Relaxed point defects in Al2HfO5 (Cmcm)

Each is one defect in a periodic cell, named by the atoms that it adds and removes. Nearby atoms may have rearranged, and its site needn't be the most stable one. Unless it was free, the lattice is the bulk crystal's, which may come from another functional.

Cu in place of one Al atom (Al19CuHf10O50, charge -3, atomic moments summing to 0.6 μB), loosely relaxed in r2SCAN:
80
Lattice="0 -9.5151 0 0 0 10.2164 -9.086 -4.7576 0" pbc="T T T"
Al -3.725 -8.25 0.336
Al -7.241 -8.264 0.423
Al -5.464 -3.452 0.384
Al -1.804 -3.448 0.516
O -9.019 -7.799 0.602
O -3.722 -2.937 0.614
O -7.108 -12.348 0.746
Cu -0.248 -8.296 0.657
O -2.084 -7.568 0.665
O -5.448 -7.738 0.762
O -3.72 -9.9 1.095
O -8.814 -5.331 1.08
O -5.43 -5.121 1.145
O -1.803 -5.137 1.147
O -7.272 -9.875 1.223
O -1.829 -2.597 2.309
Hf -3.622 -11.273 2.506
Hf -9.075 -6.571 2.489
Hf -1.824 -6.561 2.529
Hf -7.261 -11.33 2.588
Hf -5.47 -6.528 2.588
O -7.268 -7.394 2.72
O -5.405 -12.086 2.816
O -3.669 -7.3 2.806
O 0.001 -7.269 2.899
O -3.562 -9.867 3.897
O -5.478 -5.102 3.948
O -0.067 -0.373 3.869
O -7.26 -9.905 3.975
O -1.856 -5.137 3.954
O -0.09 -2.967 4.445
O -5.485 -7.686 4.516
O -1.844 -7.718 4.499
O -3.517 -2.906 4.457
O -7.244 -12.461 4.552
Al -7.299 -8.198 4.587
Al -0.023 -8.162 4.594
Al -3.647 -8.146 4.572
Al -5.41 -3.384 4.578
Al -1.809 -3.516 4.717
Al -3.577 -10.765 5.523
Al -0.023 -1.25 5.49
Al -7.299 -10.85 5.632
Al -1.836 -6.092 5.578
Al -5.481 -6.006 5.603
O -5.359 -11.276 5.72
O -7.367 -6.553 5.676
O -3.627 -6.534 5.709
O -0.057 -6.544 5.754
O -1.787 -1.795 5.839
O -7.294 -9.136 6.229
O -3.646 -9.11 6.195
O -0.038 -9.11 6.175
O -5.356 -4.286 6.196
O -1.822 -4.404 6.31
O -7.282 -11.717 7.431
O -5.504 -6.608 7.351
Hf -7.095 -7.799 7.644
Hf -3.83 -7.723 7.597
Hf -5.445 -2.912 7.607
Hf -0.049 -7.779 7.712
Hf -1.77 -2.99 7.718
O -1.905 -6.972 7.758
O -3.593 -2.137 7.78
O -9.012 -7.065 7.861
O -9.024 -14.068 8.836
O -3.533 -9.164 9.01
O -5.514 -4.344 9.011
O -7.276 -9.197 9.082
O -1.931 -4.389 9.087
O -9.079 -11.221 9.437
O -5.494 -11.287 9.469
O -3.788 -6.57 9.476
Al -3.634 -10.843 9.64
O -7.149 -6.644 9.56
O -1.801 -1.847 9.642
Al -9 -6.124 9.653
Al -1.836 -6.103 9.669
Al -5.474 -5.996 9.74
Al -7.324 -10.829 9.838

Cu in place of one Al atom (Al19CuHf10O50, charge -1, atomic moments summing to 1 μB), loosely relaxed in r2SCAN:
80
Lattice="0 -9.5151 0 0 0 10.2164 -9.086 -4.7576 0" pbc="T T T"
Al -3.648 -8.237 0.4
Cu 0 -8.206 0.417
Al -5.438 -3.48 0.398
Al -7.263 -8.188 0.539
Al -1.823 -3.43 0.54
O -5.398 -7.696 0.627
O 0 -2.97 0.594
O -3.689 -2.938 0.627
O -7.132 -12.376 0.707
O -1.954 -7.618 0.71
O -3.68 -9.9 1.116
O -5.407 -5.143 1.113
O 0 -0.435 1.112
O -7.269 -9.878 1.211
O -1.816 -5.12 1.213
O -7.263 -7.366 2.417
O -1.823 -2.607 2.414
Hf -3.632 -11.283 2.542
Hf -5.455 -6.525 2.54
Hf 0 -1.782 2.518
Hf -7.261 -11.317 2.604
Hf -1.826 -6.559 2.606
O -5.423 -12.115 2.75
O -3.664 -7.358 2.748
O 0 -7.312 2.839
O -3.599 -9.891 3.934
O -5.486 -5.132 3.932
O 0.001 -0.391 3.918
O -7.248 -9.902 3.994
O -1.839 -5.144 3.996
O 0 -2.961 4.446
O -7.235 -12.473 4.528
O -5.524 -7.701 4.471
O -1.851 -7.716 4.528
O -3.562 -2.943 4.472
Al -3.667 -8.183 4.579
Al 0 -8.176 4.578
Al -5.42 -3.424 4.578
Al -7.286 -8.248 4.695
Al -1.8 -3.491 4.698
Al -7.266 -10.858 5.635
Al -3.601 -10.804 5.571
Al -1.821 -6.101 5.637
Al -5.485 -6.044 5.567
Al 0.001 -1.281 5.567
O -5.396 -11.314 5.733
O -3.692 -6.556 5.734
O 0 -6.555 5.728
O -7.293 -6.571 5.771
O -1.791 -1.813 5.771
O -3.672 -9.124 6.229
O 0.001 -9.117 6.19
O -5.415 -4.366 6.228
O -7.271 -9.153 6.308
O -1.816 -4.397 6.31
O -7.266 -11.681 7.531
O -1.82 -6.924 7.528
Hf 0 -7.765 7.636
Hf -3.638 -7.715 7.611
Hf -5.447 -2.957 7.61
Hf -7.273 -7.752 7.702
O -5.468 -6.888 7.688
Hf -1.814 -2.995 7.703
O 0 -2.193 7.687
O -3.617 -2.129 7.679
O -0.003 -9.263 8.866
O -3.613 -9.134 9.013
O -5.472 -4.376 9.011
O -7.241 -9.137 9.109
O -1.845 -4.38 9.111
O -5.459 -11.305 9.495
O -3.625 -6.548 9.496
O -0.001 -6.537 9.53
O -7.249 -6.578 9.594
O -1.839 -1.821 9.594
Al -3.645 -10.824 9.684
Al -5.441 -6.067 9.681
Al -0.001 -1.322 9.711
Al -7.256 -10.799 9.818
Al -1.83 -6.041 9.822

Cu in place of one Al atom (Al19CuHf10O50, charge +1, atomic moments summing to 0.9 μB), loosely relaxed in r2SCAN:
80
Lattice="0 -9.5151 0 0 0 10.2164 -9.086 -4.7576 0" pbc="T T T"
Al -7.286 -8.248 0.422
Cu -0.003 -8.174 0.416
Al -1.799 -3.488 0.428
Al -3.71 -8.226 0.548
Al -5.377 -3.466 0.549
O -7.256 -12.469 0.576
O -1.836 -7.711 0.579
O -9.083 -7.698 0.66
O -5.526 -7.725 0.666
O -3.561 -2.968 0.66
O -7.302 -9.921 1.106
O -9.082 -5.155 1.062
O -1.786 -5.164 1.108
O -3.601 -9.912 1.193
O -5.485 -5.152 1.2
O -5.458 -12.131 2.375
O -3.63 -7.378 2.387
Hf -7.27 -11.291 2.523
Hf -1.82 -6.535 2.525
Hf -3.64 -11.3 2.592
Hf -5.443 -6.543 2.598
Hf 0 -1.778 2.56
O -7.268 -7.358 2.682
O -0.001 -7.344 2.713
O -1.817 -2.605 2.671
O -7.217 -9.881 3.902
O -1.867 -5.124 3.903
O -0.001 -0.357 3.92
O -3.671 -9.908 4.005
O -5.417 -5.151 4.01
O -7.225 -12.446 4.461
Al 0 -8.173 4.544
O -5.396 -7.702 4.5
O -1.857 -7.689 4.461
O -3.692 -2.943 4.495
O -0.003 -2.934 4.455
Al -7.259 -8.179 4.563
Al -1.83 -3.423 4.566
Al -3.624 -8.251 4.721
Al -5.462 -3.496 4.731
Al -7.245 -10.783 5.514
Al -1.84 -6.026 5.515
Al -3.652 -10.839 5.65
Al -0.002 -1.282 5.553
O -9.085 -11.313 5.731
O -7.279 -6.562 5.729
Al -5.434 -6.085 5.656
O -1.812 -1.805 5.731
O -5.485 -11.331 5.813
O -3.598 -6.572 5.81
O -7.286 -9.125 6.211
O -0.001 -9.107 6.224
O -1.802 -4.368 6.212
O -3.608 -9.152 6.326
O -5.479 -4.396 6.333
Hf -7.277 -7.74 7.616
Hf -0.002 -7.686 7.583
O -5.458 -6.916 7.598
Hf -1.813 -2.982 7.619
O -3.629 -2.153 7.619
Hf -3.638 -7.742 7.715
Hf -5.442 -2.985 7.721
O 0 -2.118 7.696
O -7.27 -11.656 7.816
O -1.814 -6.897 7.817
O -9.084 -13.953 8.924
O -7.297 -9.153 9.017
O -1.788 -4.395 9.021
O -3.681 -9.138 9.113
O -5.41 -4.383 9.116
O -7.268 -6.587 9.547
O -5.401 -11.339 9.624
O -3.691 -6.581 9.621
O -0.003 -6.591 9.602
O -1.812 -1.827 9.552
Al -7.219 -10.843 9.674
Al -9.084 -6.107 9.658
Al -1.871 -6.085 9.675
Al -3.599 -10.817 9.779
Al -5.487 -6.056 9.791

Cu in place of one Al atom (Al39CuHf20O100, atomic moments summing to 1.9 μB), loosely relaxed in r2SCAN:
160
Lattice="5.4516 -4.7576 -10.2164 7.2688 0 10.2164 1.8172 -14.2727 0" pbc="T T T"
Cu 7.268 -17.702 -9.714
O 5.452 -5.212 -9.08
O 5.452 -12.146 -7.656
Hf 7.271 -11.308 -7.658
O 7.273 -7.4 -7.652
Hf 5.452 -6.562 -7.652
O 7.268 -16.891 -7.558
O 5.428 -14.66 -6.263
O 9.104 -14.662 -6.265
O 7.272 -9.905 -6.258
O 5.451 -5.146 -6.27
O 9.099 -17.224 -5.736
O 7.271 -12.471 -5.744
O 5.452 -7.714 -5.74
O 3.614 -2.949 -5.733
Al 7.266 -17.721 -5.61
Al 5.451 -12.974 -5.593
Al 9.091 -12.975 -5.597
Al 7.273 -8.216 -5.592
Al 5.442 -15.58 -4.622
Al 9.086 -15.582 -4.625
Al 3.643 -10.815 -4.621
Al 7.274 -10.823 -4.619
Al 5.453 -6.058 -4.626
Al 9.09 -6.061 -4.616
O 7.265 -16.078 -4.478
O 10.909 -16.08 -4.462
O 5.454 -11.326 -4.468
O 9.091 -11.327 -4.474
O 3.634 -6.566 -4.47
O 7.27 -6.566 -4.471
O 10.911 -18.646 -3.953
O 5.448 -13.891 -3.956
O 9.09 -13.892 -3.959
O 3.635 -9.13 -3.953
O 7.271 -9.134 -3.954
O 5.449 -4.373 -3.964
Hf 10.893 -17.244 -2.554
O 9.076 -16.406 -2.565
Hf 5.465 -12.491 -2.555
Hf 9.09 -12.492 -2.559
O 7.28 -11.648 -2.566
O 10.904 -11.647 -2.555
Hf 3.64 -7.727 -2.553
Hf 7.267 -7.73 -2.555
O 5.453 -6.885 -2.556
O 9.084 -6.89 -2.554
Hf 5.447 -2.978 -2.564
O 3.631 -2.135 -2.558
O 3.65 -11.644 -2.532
Hf 10.9 -7.733 -2.546
Hf 1.816 -2.976 -2.546
O 5.476 -13.895 -1.157
O 9.078 -13.888 -1.154
O 12.708 -13.887 -1.152
O 3.65 -9.131 -1.154
O 7.28 -9.129 -1.152
O 5.448 -4.377 -1.158
O 9.062 -4.378 -1.157
O 10.896 -9.137 -1.149
O 1.826 -4.381 -1.149
O 10.873 -16.074 -0.651
O 1.819 -11.28 -0.673
O 5.485 -11.318 -0.652
O 7.264 -16.087 -0.642
O 9.093 -11.328 -0.64
O 12.722 -11.325 -0.634
O 3.637 -6.571 -0.636
O 7.267 -6.571 -0.638
O 10.892 -6.576 -0.629
O 1.827 -1.819 -0.63
Al 5.453 -15.582 -0.485
Al 9.069 -15.574 -0.489
Al 12.695 -15.577 -0.492
Al 3.663 -10.82 -0.493
Al 7.286 -10.814 -0.486
Al 10.905 -10.821 -0.484
Al 1.821 -6.065 -0.482
Al 5.452 -6.063 -0.486
Al 9.081 -6.065 -0.483
Al 5.494 -12.983 0.477
Al 9.093 -12.974 0.484
Al 12.722 -12.973 0.488
Al 3.638 -8.216 0.488
Al 7.269 -8.213 0.489
Al 10.898 -8.219 0.492
Al 1.822 -3.464 0.491
Al 5.444 -3.461 0.481
Al 9.045 -3.467 0.476
O 12.642 -17.187 0.624
O 7.286 -12.462 0.646
O 10.905 -12.467 0.643
O 3.714 -12.43 0.625
O 1.819 -7.711 0.639
O 5.453 -7.709 0.642
O 9.082 -7.71 0.646
O 12.72 -7.735 0.638
O 3.637 -2.955 0.646
O 7.252 -2.948 0.645
O 5.469 -14.663 1.155
O 9.082 -14.659 1.154
O 12.722 -14.658 1.153
O 3.637 -9.901 1.153
O 7.274 -9.901 1.156
O 10.897 -9.906 1.157
O 1.824 -5.151 1.158
O 5.451 -5.146 1.152
O 9.068 -5.146 1.155
O 10.893 -16.897 2.571
Hf 9.079 -16.057 2.558
Hf 12.718 -16.063 2.551
O 5.463 -12.141 2.574
O 9.09 -12.144 2.567
Hf 3.637 -11.308 2.55
Hf 7.276 -11.298 2.559
Hf 10.907 -11.303 2.558
O 3.638 -7.389 2.559
O 7.27 -7.385 2.56
O 10.899 -7.397 2.561
Hf 5.453 -6.544 2.556
Hf 9.087 -6.544 2.557
O 5.448 -2.629 2.563
Hf 3.631 -1.789 2.558
O 9.084 -14.651 3.958
O 7.276 -9.898 3.96
O 10.903 -9.901 3.959
O 5.455 -5.143 3.958
O 9.08 -5.143 3.959
O 3.647 -0.388 3.96
O 7.277 -12.457 4.482
O 10.902 -12.459 4.479
O 5.456 -7.707 4.472
O 9.086 -7.706 4.476
O 3.639 -2.949 4.48
O 7.262 -2.943 4.476
Al 5.459 -12.971 4.625
Al 9.088 -12.966 4.627
Al 7.271 -8.21 4.625
Al 10.901 -8.212 4.624
Al 5.452 -3.457 4.628
Al 9.075 -3.455 4.627
Al 7.266 -10.813 5.597
Al 5.454 -6.061 5.596
Al 9.085 -6.06 5.597
Al 7.266 -1.291 5.589
O 7.27 -6.568 5.749
O 10.887 -16.08 5.762
O 9.089 -11.318 5.766
O 5.459 -1.808 5.761
O 9.085 -13.881 6.273
O 7.272 -9.129 6.265
O 5.454 -4.375 6.266
O 9.073 -4.374 6.266
Hf 9.088 -12.459 7.659
O 7.26 -11.643 7.687
Hf 7.269 -7.727 7.665
O 9.089 -6.892 7.665
O 7.266 -2.135 7.721
O 9.086 -13.926 9.014
Al 7.268 -1.336 9.725

Sc in place of one Hf atom (Al20Hf9O50Sc, charge +1), loosely relaxed in r2SCAN:
80
Lattice="0 -9.5151 0 0 0 10.2164 -9.086 -4.7576 0" pbc="T T T"
Al -7.24 -8.2 0.487
Al -3.631 -8.214 0.494
Al -5.462 -3.457 0.487
Al -1.848 -3.433 0.519
Al -0.001 -8.123 0.599
O -5.445 -7.691 0.607
O -9.075 -7.609 0.58
O -3.657 -2.934 0.599
O -7.27 -12.451 0.671
O -1.817 -7.697 0.675
O -7.28 -9.879 1.133
O -3.642 -9.903 1.145
O -5.458 -5.145 1.145
O -1.809 -5.125 1.141
O -9.06 -4.874 1.791
Hf -3.616 -11.296 2.549
O -3.66 -7.382 2.549
O -1.866 -2.725 2.513
O -5.428 -12.14 2.559
Hf -7.225 -11.245 2.55
O -7.222 -7.483 2.584
O -0.002 -7.19 2.556
Hf -5.472 -6.538 2.554
Hf -1.864 -6.487 2.557
Sc -0.001 -2.028 2.552
O -0.024 -0.116 3.312
O -7.278 -9.882 3.967
O -3.628 -9.903 3.96
O -5.447 -5.145 3.96
O -1.808 -5.122 3.975
O -7.269 -12.455 4.432
O -1.818 -7.694 4.435
Al 0 -8.121 4.504
O -5.433 -7.691 4.504
O -3.64 -2.934 4.497
O -0.013 -2.851 4.525
Al -7.24 -8.192 4.591
Al -3.627 -8.215 4.616
Al -5.456 -3.456 4.61
Al -1.847 -3.444 4.624
Al -7.283 -10.822 5.586
Al -3.657 -10.815 5.597
Al -5.425 -6.059 5.599
Al -1.802 -6.068 5.594
O -9.085 -11.369 5.758
O -5.477 -11.322 5.756
O -7.26 -6.569 5.777
O -3.604 -6.563 5.761
O -1.832 -1.813 5.793
Al -0.003 -1.465 5.827
O -0.003 -9.206 6.044
O -7.283 -9.138 6.25
O -3.626 -9.134 6.262
O -5.458 -4.374 6.259
O -1.805 -4.385 6.268
O -7.326 -11.72 7.657
Hf 0 -7.859 7.66
Hf -7.198 -7.778 7.653
Hf -3.61 -7.74 7.662
O -1.76 -6.964 7.659
O -5.423 -6.902 7.654
Hf -5.477 -2.982 7.66
Hf -1.889 -3.02 7.673
O -3.663 -2.145 7.671
O 0 -2.142 7.661
O -7.282 -9.141 9.056
O -3.629 -9.132 9.062
O -5.463 -4.376 9.058
O -1.804 -4.381 9.074
O -9.084 -13.963 9.276
O -7.255 -6.57 9.53
Al -9.084 -6.222 9.497
O -1.827 -1.81 9.546
O -5.485 -11.32 9.559
O -3.608 -6.564 9.565
O -0.002 -6.612 9.563
Al -7.286 -10.823 9.731
Al -3.663 -10.818 9.722
Al -5.429 -6.057 9.724
Al -1.804 -6.064 9.74

Sc in place of one Hf atom (Al20Hf9O50Sc, charge +3), loosely relaxed in r2SCAN:
80
Lattice="0 -9.5151 0 0 0 10.2164 -9.086 -4.7576 0" pbc="T T T"
Al -9.048 -13.015 0.338
Al -1.798 -3.487 0.395
Al -7.211 -8.227 0.532
Al -3.578 -8.174 0.53
Al -5.444 -3.432 0.545
O -5.409 -7.689 0.597
O -7.318 -12.464 0.664
O -1.697 -7.718 0.676
O -0.001 -2.981 0.66
O -3.571 -2.925 0.675
O -3.674 -9.872 1.136
O -8.973 -5.129 1.13
O -5.423 -5.131 1.146
O -7.308 -9.915 1.173
O -1.73 -5.126 1.16
O -3.585 -7.364 2.445
Sc -8.919 -6.685 2.414
O -5.464 -12.126 2.478
Hf -3.68 -11.236 2.538
O -7.137 -7.473 2.533
Hf -5.39 -6.521 2.537
Hf -7.27 -11.291 2.587
Hf -1.788 -6.519 2.574
O -1.779 -2.676 2.735
O -9.075 -12.177 2.817
O -1.683 -1.204 3.01
O -5.441 -5.098 3.943
O -7.248 -9.885 3.984
O -3.842 -9.825 3.985
O -1.799 -5.103 3.971
O -7.206 -12.432 4.512
O -1.864 -7.673 4.497
O -5.424 -7.642 4.471
O -9.012 -7.513 4.515
O -3.622 -2.879 4.454
Al -9.073 -12.674 4.61
Al -7.216 -8.186 4.607
Al -3.652 -8.172 4.703
Al -5.411 -3.429 4.654
Al -1.798 -3.416 4.664
Al -3.635 -10.777 5.595
Al -5.429 -5.999 5.575
O -9.073 -11.251 5.747
Al -7.207 -10.789 5.663
Al -1.846 -6.028 5.665
O -5.397 -11.303 5.797
O -7.187 -6.518 5.838
O -3.661 -6.537 5.797
O -1.832 -1.791 5.806
O -9.07 -13.923 5.913
Al -9.047 -6.192 5.86
O -7.202 -9.089 6.265
O -3.618 -9.116 6.303
O -5.376 -4.346 6.283
O -1.82 -4.335 6.267
Hf -9.063 -12.531 7.557
O -7.264 -11.674 7.558
O -9.057 -6.9 7.613
O -1.773 -6.906 7.551
Hf -7.2 -7.745 7.709
Hf -3.601 -7.715 7.708
Hf -5.434 -2.965 7.702
Hf -1.83 -2.966 7.679
O -3.624 -2.117 7.811
O -5.413 -6.884 7.854
O -9.074 -13.947 8.947
O -1.776 -4.404 9.032
O -7.25 -9.143 9.09
O -3.543 -9.118 9.085
O -5.458 -4.37 9.094
O -9.058 -11.375 9.457
O -5.474 -11.335 9.624
O -7.285 -6.577 9.621
O -3.524 -6.564 9.616
O -1.764 -1.823 9.593
Al -3.624 -10.815 9.701
Al -9.061 -6.078 9.726
Al -5.412 -6.079 9.699
Al -1.74 -6.065 9.737
Al -7.276 -10.818 9.754

Sc in place of one Hf atom (Al20Hf9O50Sc, atomic moments summing to 0.9 μB), loosely relaxed in r2SCAN:
80
Lattice="0 -9.5151 0 0 0 10.2164 -9.086 -4.7576 0" pbc="T T T"
Al -9.079 -12.988 0.449
Al -3.618 -8.213 0.484
Al -5.473 -3.461 0.464
Al -7.274 -8.191 0.552
O -9.078 -7.715 0.619
O -5.444 -7.702 0.601
Al -1.81 -3.429 0.561
O -3.662 -2.945 0.599
O -7.301 -12.449 0.665
O -1.775 -7.698 0.661
O -3.645 -9.905 1.118
O -5.461 -5.147 1.115
O -7.286 -9.897 1.184
O -9.073 -5.114 1.176
O -1.796 -5.143 1.192
Hf -3.62 -11.304 2.513
O -7.249 -7.432 2.539
O -3.638 -7.385 2.514
Hf -5.466 -6.548 2.513
O -1.833 -2.652 2.463
O -5.447 -12.143 2.563
Hf -7.262 -11.303 2.59
Sc -9.082 -6.567 2.575
Hf -1.825 -6.545 2.593
O -0.001 -7.374 2.695
O -3.623 -9.886 3.914
O -5.445 -5.129 3.907
O -7.252 -9.905 3.978
O -1.835 -5.151 3.989
O -9.084 -5.121 3.993
O -5.451 -7.697 4.435
O -3.614 -2.941 4.431
O -7.234 -12.456 4.497
O -1.857 -7.707 4.496
O -0.013 -2.954 4.527
Al -9.082 -12.928 4.58
Al -7.267 -8.203 4.584
Al -3.658 -8.211 4.613
Al -1.821 -3.467 4.647
Al -5.426 -3.445 4.588
Al -3.628 -10.791 5.522
Al -5.451 -6.03 5.518
Al -7.249 -10.825 5.631
Al -1.839 -6.074 5.646
Al -0.017 -1.353 5.641
O -5.398 -11.32 5.742
O -7.231 -6.557 5.741
O -0.002 -6.56 5.728
O -3.682 -6.566 5.753
O -1.865 -1.808 5.771
O -9.077 -13.909 6.243
O -3.666 -9.131 6.247
O -5.417 -4.368 6.232
O -7.24 -9.118 6.268
O -1.857 -4.374 6.292
O -7.27 -11.651 7.54
O -1.814 -6.902 7.549
Hf -9.083 -12.486 7.629
Hf -5.452 -2.974 7.642
O -0.002 -2.144 7.562
Hf -7.274 -7.727 7.673
Hf -3.635 -7.734 7.655
Hf -1.817 -2.974 7.696
O -5.453 -6.901 7.796
O -3.638 -2.147 7.81
O -9.082 -13.905 9.038
O -5.486 -4.371 9.039
O -7.304 -9.12 9.088
O -3.603 -9.126 9.051
O -1.786 -4.366 9.104
O -9.083 -11.331 9.532
O -5.51 -11.321 9.573
O -7.299 -6.557 9.584
O -3.585 -6.566 9.583
O -1.791 -1.802 9.593
Al -3.641 -10.835 9.682
Al -5.453 -6.075 9.682
Al -7.283 -10.788 9.783
Al -1.803 -6.033 9.787
Al -0.008 -1.303 9.793

Sc in place of one Hf atom (Al20Hf9O50Sc, charge +2, atomic moments summing to 0.9 μB), loosely relaxed in r2SCAN:
80
Lattice="0 -9.5151 0 0 0 10.2164 -9.086 -4.7576 0" pbc="T T T"
Al -7.22 -8.208 0.436
Al -3.631 -8.215 0.496
Al -0.005 -8.034 0.535
Al -5.472 -3.46 0.484
Al -1.871 -3.423 0.518
O -5.448 -7.689 0.61
O -9.048 -7.607 0.584
O -3.677 -2.933 0.586
O -7.291 -12.473 0.683
O -1.805 -7.714 0.684
O -7.285 -9.874 1.112
O -3.647 -9.903 1.143
O -1.81 -5.121 1.139
O -5.478 -5.144 1.152
O -9.083 -4.852 1.875
O -1.876 -2.72 2.447
Hf -3.634 -11.299 2.541
Hf -7.224 -11.228 2.545
O -3.647 -7.383 2.547
O -5.441 -12.14 2.565
O -7.21 -7.48 2.642
O -0.002 -7.181 2.552
Hf -5.448 -6.542 2.561
Hf -1.868 -6.469 2.566
Sc -0.002 -2.164 2.553
O -0.003 -0.095 3.226
O -7.278 -9.88 3.973
O -3.607 -9.902 3.951
O -5.446 -5.146 3.959
O -1.802 -5.117 3.999
O -7.283 -12.473 4.422
O -1.795 -7.719 4.424
O -5.416 -7.692 4.516
O -3.636 -2.932 4.493
O -0.039 -2.85 4.522
Al -9.081 -12.792 4.573
Al -7.218 -8.185 4.593
Al -3.618 -8.216 4.617
Al -5.455 -3.458 4.606
Al -1.867 -3.454 4.681
Al -7.268 -10.803 5.601
Al -3.662 -10.809 5.584
Al -5.41 -6.06 5.601
Al -1.808 -6.052 5.63
O -5.48 -11.324 5.749
O -9.081 -11.343 5.771
O -7.27 -6.565 5.761
O -3.583 -6.567 5.754
O -1.841 -1.812 5.811
Al -0.012 -1.464 5.853
O -0.005 -9.196 6.034
O -7.272 -9.125 6.247
O -3.622 -9.137 6.259
O -5.45 -4.373 6.254
O -1.82 -4.379 6.302
Hf -7.191 -7.755 7.636
O -1.753 -6.963 7.647
O -5.411 -6.894 7.624
Hf -9.08 -12.623 7.661
O -7.33 -11.716 7.655
Hf -3.605 -7.747 7.659
Hf -5.485 -2.989 7.66
Hf -1.898 -2.997 7.694
O -3.678 -2.135 7.705
O -0.001 -2.109 7.662
O -7.269 -9.135 9.027
O -3.634 -9.131 9.065
O -5.468 -4.379 9.06
O -1.815 -4.367 9.08
O -9.082 -13.952 9.289
O -7.246 -6.567 9.515
O -0.008 -6.586 9.547
Al -9.075 -6.22 9.472
O -5.509 -11.321 9.564
O -3.602 -6.567 9.569
O -1.817 -1.806 9.563
Al -7.281 -10.806 9.7
Al -3.68 -10.819 9.717
Al -5.422 -6.052 9.734
Al -1.82 -6.041 9.731

Sc in place of one Hf atom (Al40Hf19O100Sc, charge -1), relaxed in r2SCAN:
160
Lattice="5.4516 -4.7576 -10.2164 7.2688 0 10.2164 1.8172 -14.2727 0" pbc="T T T"
Al 7.265 -17.732 -9.734
O 5.444 -5.143 -9.062
O 7.268 -16.915 -7.656
O 5.441 -12.193 -7.691
Sc 7.271 -11.284 -7.663
O 7.271 -7.36 -7.674
Hf 5.448 -6.543 -7.658
O 5.45 -14.675 -6.254
O 9.079 -14.671 -6.277
O 7.265 -9.873 -6.263
O 5.454 -5.145 -6.257
O 5.454 -7.702 -5.753
O 9.084 -17.229 -5.747
Al 9.059 -12.959 -5.665
O 7.256 -12.463 -5.715
O 3.632 -2.962 -5.738
Al 7.27 -17.735 -5.588
Al 5.475 -12.973 -5.629
Al 7.273 -8.217 -5.599
Al 7.266 -10.797 -4.71
Al 5.448 -15.575 -4.61
Al 9.083 -15.565 -4.64
Al 3.653 -10.807 -4.646
Al 5.454 -6.075 -4.608
Al 9.089 -6.06 -4.629
O 7.271 -16.087 -4.467
O 10.893 -16.083 -4.472
O 9.071 -11.315 -4.46
O 3.637 -6.569 -4.498
O 7.282 -6.569 -4.483
O 5.46 -11.309 -4.432
O 10.902 -18.646 -3.959
O 5.448 -13.884 -3.957
O 9.079 -13.882 -3.979
O 3.638 -9.133 -3.957
O 5.458 -4.377 -3.95
O 7.278 -9.139 -3.945
Hf 10.905 -17.249 -2.559
Hf 5.457 -12.485 -2.557
Hf 9.085 -12.488 -2.577
O 10.904 -11.647 -2.556
Hf 3.631 -7.729 -2.553
Hf 7.265 -7.739 -2.557
Hf 10.901 -7.73 -2.55
O 5.452 -6.891 -2.621
O 9.082 -6.892 -2.551
Hf 5.451 -2.974 -2.553
O 3.634 -2.136 -2.567
O 9.089 -16.411 -2.537
O 3.635 -11.649 -2.482
Hf 1.814 -2.978 -2.549
O 7.272 -11.662 -2.412
O 5.452 -13.894 -1.156
O 9.105 -13.894 -1.171
O 3.633 -9.127 -1.152
O 10.904 -9.128 -1.151
O 1.818 -4.379 -1.161
O 9.085 -4.379 -1.154
O 12.723 -13.882 -1.125
O 7.258 -9.125 -1.146
O 5.453 -4.372 -1.148
O 3.629 -6.553 -0.674
O 7.271 -16.077 -0.642
O 10.915 -16.087 -0.641
O 1.801 -11.333 -0.631
O 5.446 -11.333 -0.606
O 9.108 -11.325 -0.631
O 12.735 -11.314 -0.648
O 7.25 -6.564 -0.642
O 10.896 -6.564 -0.64
O 1.818 -1.806 -0.639
Al 5.451 -15.574 -0.48
Al 9.093 -15.58 -0.502
Al 12.721 -15.563 -0.463
Al 3.632 -10.825 -0.508
Al 7.277 -10.837 -0.526
Al 10.914 -10.819 -0.485
Al 5.438 -6.054 -0.465
Al 9.074 -6.069 -0.485
Al 1.822 -6.04 -0.399
Al 5.458 -12.965 0.473
Al 9.101 -12.973 0.453
Al 3.612 -8.221 0.517
Al 7.254 -8.215 0.5
Al 10.899 -8.21 0.493
Al 1.817 -3.458 0.494
Al 5.451 -3.451 0.491
Al 9.087 -3.463 0.483
O 12.715 -17.233 0.649
Al 12.747 -12.958 0.558
O 3.63 -12.481 0.642
O 7.288 -12.475 0.647
O 10.905 -12.463 0.637
O 1.83 -7.706 0.607
O 5.429 -7.702 0.629
O 9.078 -7.707 0.63
O 12.717 -7.696 0.633
O 3.639 -2.934 0.631
O 7.273 -2.95 0.631
O 9.098 -14.658 1.141
O 3.626 -9.921 1.145
O 7.274 -9.913 1.144
O 12.719 -14.671 1.172
O 5.461 -14.649 1.156
O 10.909 -9.898 1.152
O 1.829 -5.115 1.154
O 5.436 -5.138 1.16
O 9.074 -5.148 1.155
Hf 9.091 -16.055 2.547
Hf 3.635 -11.318 2.544
Hf 10.936 -11.307 2.55
O 7.251 -7.386 2.509
O 10.892 -7.378 2.536
O 5.457 -2.621 2.536
O 10.898 -16.908 2.559
Hf 12.722 -16.077 2.566
O 5.464 -12.139 2.579
O 9.103 -12.136 2.618
Hf 7.283 -11.298 2.553
O 3.647 -7.436 2.588
Hf 5.42 -6.555 2.561
Hf 9.069 -6.549 2.564
Hf 3.637 -1.781 2.551
O 10.922 -9.892 3.947
O 9.092 -14.655 3.95
O 7.267 -9.903 3.965
O 9.07 -5.158 3.968
O 5.446 -5.144 3.959
O 3.649 -0.379 3.951
O 7.275 -12.462 4.489
O 10.93 -12.455 4.482
O 5.448 -7.709 4.476
O 9.072 -7.721 4.464
O 3.647 -2.939 4.464
O 7.263 -2.948 4.466
Al 5.455 -12.962 4.615
Al 9.102 -12.955 4.602
Al 10.903 -8.207 4.627
Al 5.452 -3.461 4.626
Al 9.08 -3.469 4.629
Al 7.254 -8.22 4.651
Al 7.273 -10.828 5.607
Al 5.442 -6.066 5.597
Al 9.076 -6.087 5.638
Al 7.272 -1.298 5.591
O 10.899 -16.086 5.744
O 7.247 -6.573 5.738
O 9.109 -11.317 5.75
O 5.456 -1.803 5.751
O 9.1 -13.882 6.252
O 7.257 -9.141 6.279
O 5.449 -4.372 6.263
O 9.075 -4.375 6.263
O 9.082 -6.907 7.525
O 7.271 -11.656 7.628
Hf 9.09 -12.489 7.659
Hf 7.269 -7.735 7.685
O 7.266 -2.133 7.666
O 9.074 -13.893 9.059
Al 7.265 -1.307 9.734
